Relaxed structures: Pbam Y4C5(100) on Fm-3m Ca(110)

3 cells of Y4C5(100) on 6 of Ca(110), with [001] along [001]; the film is strained by +1.1% and −1.3% in the plane and +0.1% along its normal. The learned potential PET-MAD placed the film on the substrate, for up to three pairs of terminations. DFT then relaxed up to 6 Å on each side of the interface, with the rest of the substrate held and the rest of the film rigid, and the same atoms of each slab alone.

The interface (60 C, 36 Ca and 48 Y atoms), relaxed in r2SCAN+rVV10:
144
Lattice="0 11.11 0 -11.7839 0 0 0 0 38.4" pbc="T T F"
Ca -9.826 2.772 7.3
Ca -5.898 2.772 7.3
Ca -1.97 2.772 7.3
Ca -9.826 8.327 7.3
Ca -5.898 8.327 7.3
Ca -1.97 8.327 7.3
Ca -7.857 5.55 9.191
Ca -3.929 5.55 9.191
Ca -0.001 5.55 9.191
Ca -7.857 11.104 9.191
Ca -3.929 11.104 9.191
Ca -0.001 11.104 9.191
Ca -9.814 2.779 11.126
Ca -5.886 2.779 11.126
Ca -1.958 2.779 11.126
Ca -9.814 8.334 11.126
Ca -5.886 8.334 11.126
Ca -1.958 8.334 11.126
Ca -3.898 0.02 12.733
Ca -3.884 5.515 12.676
Ca -11.596 5.513 13.015
Ca -8.012 0.092 13.063
Ca -0.138 0.004 13.29
Ca -7.773 5.463 13.554
Ca -5.772 8.876 15.018
Ca -5.79 2.135 15.118
Ca -1.878 7.66 15.078
Ca -9.679 8.563 15.148
Ca -1.917 3.308 15.246
Ca -4.797 5.54 15.921
Ca -2.841 11.006 16.139
Ca -10.261 1.511 16.652
Ca -10.404 5.314 16.847
Y -7.468 10.905 18.013
Y -7.485 3.557 18.09
Y -7.493 7.192 18.071
Ca -0.127 9.123 18.088
C -9.824 3.512 18.587
C -9.83 7.17 18.626
C -9.793 10.982 18.63
Ca -1.349 5.483 18.762
Ca -1.191 1.735 18.865
Y -4.54 9.022 18.936
Y -4.643 1.72 18.952
C -11.04 3.54 19.136
Y -4.65 5.346 19.149
C -11.005 7.074 19.246
C -10.95 11.086 19.281
C -6.923 1.664 19.564
C -6.948 5.364 19.638
C -6.905 9.071 19.554
Y -9.303 1.692 20.325
Y -9.267 9.079 20.318
C -2.787 3.52 20.389
Y -9.32 5.359 20.353
C -2.81 7.136 20.435
C -4.106 10.934 20.445
C -2.784 11.043 20.365
C -4.13 3.484 20.547
C -4.138 7.245 20.536
Y -6.405 10.915 21.204
Y -6.428 3.489 21.284
Y -6.431 7.254 21.262
Y -0.528 7.265 21.416
Y -0.51 10.909 21.414
Y -0.515 3.552 21.454
C -10.012 3.529 22.085
C -10.011 7.244 22.087
C -9.983 10.924 22.09
Y -3.333 1.684 22.229
C -8.701 7.231 22.224
Y -3.35 9.088 22.22
C -8.671 10.932 22.196
C -8.702 3.517 22.261
Y -3.336 5.37 22.255
C -0.997 1.676 23.03
C -1.002 5.384 23.043
C -1.005 9.089 23.025
C -5.07 3.523 23.507
C -5.069 7.236 23.498
C -5.065 10.93 23.483
Y -10.479 1.676 23.679
Y -10.48 5.386 23.686
Y -10.491 9.084 23.684
C -3.808 3.532 23.887
C -3.808 7.235 23.887
C -3.808 10.938 23.887
Y -1.528 3.529 24.589
Y -1.528 7.232 24.589
Y -1.528 10.936 24.589
Y -7.424 3.525 24.66
Y -7.424 7.228 24.66
Y -7.424 10.932 24.66
C -9.697 3.528 25.36
C -9.697 7.232 25.36
C -9.697 10.935 25.36
Y -4.6 1.665 25.562
C -10.994 3.53 25.628
Y -4.6 5.368 25.562
C -10.994 7.234 25.628
Y -4.6 9.072 25.562
C -10.994 10.937 25.628
C -6.907 1.669 26.265
C -6.907 5.372 26.265
C -6.907 9.076 26.265
C -2.847 3.521 26.935
C -2.847 7.224 26.935
C -2.847 10.928 26.935
Y -9.238 1.675 26.953
Y -9.238 5.378 26.953
Y -9.238 9.081 26.953
C -4.147 3.524 27.166
C -4.147 7.228 27.166
C -4.147 10.931 27.166
Y -6.453 3.524 27.923
Y -0.543 3.528 27.906
Y -6.453 7.227 27.923
Y -0.543 7.231 27.906
Y -6.453 10.93 27.923
Y -0.543 10.934 27.906
C -10.099 3.532 28.627
C -10.099 7.235 28.627
C -10.099 10.938 28.627
C -8.774 3.527 28.697
C -8.774 7.23 28.697
C -8.774 10.934 28.697
Y -3.382 1.673 28.858
Y -3.382 5.376 28.858
Y -3.382 9.08 28.858
C -0.997 1.675 29.633
C -0.997 5.378 29.633
C -0.997 9.082 29.633
C -4.854 3.527 29.876
C -4.854 7.23 29.876
C -4.854 10.933 29.876
Y -10.395 1.678 30.132
Y -10.395 5.381 30.132
Y -10.395 9.085 30.132
C -3.768 3.525 30.534
C -3.768 7.228 30.534
C -3.768 10.931 30.534
Y -1.442 3.526 31.122
Y -1.442 7.229 31.122
Y -1.442 10.933 31.122

The strained slab of Pbam Y4C5(100) alone (60 C and 48 Y atoms), relaxed in r2SCAN+rVV10:
108
Lattice="0 11.11 0 -11.7839 0 0 0 0 26.88" pbc="T T F"
Y -7.358 3.528 6.93
Y -7.358 7.232 6.93
Y -7.358 10.935 6.93
C -9.664 3.528 7.504
C -9.664 7.231 7.504
C -9.664 10.935 7.504
Y -4.519 1.677 7.885
Y -4.519 5.38 7.885
Y -4.519 9.084 7.885
C -10.747 3.528 8.168
C -10.747 7.231 8.168
C -10.747 10.934 8.168
C -6.857 1.677 8.379
C -6.857 5.38 8.379
C -6.857 9.083 8.379
Y -9.235 1.676 9.201
Y -9.235 5.379 9.201
Y -9.235 9.083 9.201
C -4.134 3.529 9.367
C -2.816 3.528 9.361
C -4.134 7.232 9.367
C -2.816 7.231 9.361
C -4.134 10.935 9.367
C -2.816 10.935 9.361
Y -6.402 3.529 10.119
Y -0.506 3.527 10.15
Y -6.402 7.232 10.119
Y -0.506 7.231 10.15
Y -6.402 10.935 10.119
Y -0.506 10.934 10.15
C -9.979 3.527 10.93
C -9.979 7.23 10.93
C -9.979 10.933 10.93
Y -3.306 1.677 11.085
C -8.663 3.526 11.081
Y -3.306 5.38 11.085
C -8.663 7.229 11.081
Y -3.306 9.083 11.085
C -8.663 10.932 11.081
C -0.992 1.675 11.822
C -0.992 5.378 11.822
C -0.992 9.082 11.822
C -5.052 3.525 12.329
C -5.052 7.228 12.329
C -5.052 10.932 12.329
Y -10.481 1.675 12.484
Y -10.481 5.378 12.484
Y -10.481 9.081 12.484
C -3.789 3.528 12.707
C -3.789 7.232 12.707
C -3.789 10.935 12.707
Y -1.509 3.526 13.409
Y -1.509 7.229 13.409
Y -1.509 10.932 13.409
Y -7.405 3.522 13.48
Y -7.405 7.225 13.48
Y -7.405 10.928 13.48
C -9.678 3.525 14.18
C -9.678 7.228 14.18
C -9.678 10.932 14.18
Y -4.581 1.661 14.382
C -10.976 3.527 14.449
Y -4.581 5.365 14.382
C -10.976 7.23 14.449
Y -4.581 9.068 14.382
C -10.976 10.934 14.449
C -6.888 1.666 15.085
C -6.888 5.369 15.085
C -6.888 9.072 15.085
Y -9.219 1.671 15.773
C -2.829 3.518 15.755
Y -9.219 5.375 15.773
C -2.829 7.221 15.755
Y -9.219 9.078 15.773
C -2.829 10.925 15.755
C -4.128 3.521 15.986
C -4.128 7.224 15.986
C -4.128 10.928 15.986
Y -6.434 3.52 16.743
Y -0.525 3.525 16.727
Y -6.434 7.224 16.743
Y -0.525 7.228 16.727
Y -6.434 10.927 16.743
Y -0.525 10.931 16.727
C -10.081 3.529 17.447
C -10.081 7.232 17.447
C -10.081 10.935 17.447
C -8.756 3.524 17.517
C -8.756 7.227 17.517
C -8.756 10.93 17.517
Y -3.364 1.67 17.679
Y -3.364 5.373 17.679
Y -3.364 9.076 17.679
C -0.978 1.672 18.453
C -0.978 5.375 18.453
C -0.978 9.078 18.453
C -4.836 3.523 18.696
C -4.836 7.227 18.696
C -4.836 10.93 18.696
Y -10.377 1.675 18.953
Y -10.377 5.378 18.953
Y -10.377 9.081 18.953
C -3.749 3.521 19.355
C -3.749 7.225 19.355
C -3.749 10.928 19.355
Y -1.423 3.523 19.942
Y -1.423 7.226 19.942
Y -1.423 10.93 19.942
